Relaxed crystal structures

LaPdAl (Pnma), relaxed in r2SCAN:
{"group": "Pnma", "cell": {"a": 7.287, "b": 4.616, "c": 7.845}, "sites": [["La", "4c", 0.0452, 0.25, 0.172], ["Pd", "4c", 0.2854, 0.25, 0.8806], ["Al", "4c", 0.1359, 0.25, 0.5645]]}

LaPdCu (Pnma), relaxed in r2SCAN:
{"group": "Pnma", "cell": {"a": 7.344, "b": 4.436, "c": 7.711}, "sites": [["La", "4c", 0.0063, 0.25, 0.2165], ["Pd", "4c", 0.2853, 0.25, 0.9106], ["Cu", "4c", 0.194, 0.25, 0.5834]]}

LaPtAg (Pnma), relaxed in r2SCAN:
{"group": "Pnma", "cell": {"a": 7.362, "b": 4.189, "c": 8.829}, "sites": [["La", "4c", 0.0575, 0.25, 0.1862], ["Pt", "4c", 0.2304, 0.25, 0.8719], ["Ag", "4c", 0.1207, 0.25, 0.5579]]}

LaPdAu (Pnma), relaxed in r2SCAN:
{"group": "Pnma", "cell": {"a": 7.373, "b": 4.22, "c": 8.681}, "sites": [["La", "4c", 0.0549, 0.25, 0.1965], ["Pd", "4c", 0.2383, 0.25, 0.8806], ["Au", "4c", 0.1348, 0.25, 0.5689]]}

LaMnPt (Pnma), relaxed in r2SCAN:
{"group": "Pnma", "cell": {"a": 7.243, "b": 4.468, "c": 8.25}, "sites": [["La", "4c", 0.0382, 0.25, 0.183], ["Pt", "4c", 0.2699, 0.25, 0.8872], ["Mn", "4c", 0.1317, 0.25, 0.5646]]}

LaPtAu (Pnma), relaxed in r2SCAN:
{"group": "Pnma", "cell": {"a": 7.364, "b": 4.195, "c": 8.771}, "sites": [["La", "4c", 0.0555, 0.25, 0.1915], ["Pt", "4c", 0.2321, 0.25, 0.8761], ["Au", "4c", 0.1304, 0.25, 0.5643]]}

La2Pt (Pnma), relaxed in r2SCAN:
{"group": "Pnma", "cell": {"a": 7.407, "b": 5.093, "c": 9.207}, "sites": [["La", "4c", -0.0026, 0.25, 0.1648], ["Pt", "4c", 0.2419, 0.25, 0.9228], ["La", "4c", 0.1438, 0.25, 0.5971]]}

LaMnPt (Pnma), relaxed in PBEsol:
{"group": "Pnma", "cell": {"a": 7.152, "b": 4.397, "c": 7.976}, "sites": [["La", "4c", 0.0286, 0.25, 0.1853], ["Pt", "4c", 0.2762, 0.25, 0.8907], ["Mn", "4c", 0.1368, 0.25, 0.5662]]}

LaPtAl (Pnma), relaxed in r2SCAN:
{"group": "Pnma", "cell": {"a": 7.299, "b": 4.567, "c": 7.836}, "sites": [["La", "4c", 0.0385, 0.25, 0.1754], ["Pt", "4c", 0.2876, 0.25, 0.8822], ["Al", "4c", 0.1383, 0.25, 0.566]]}
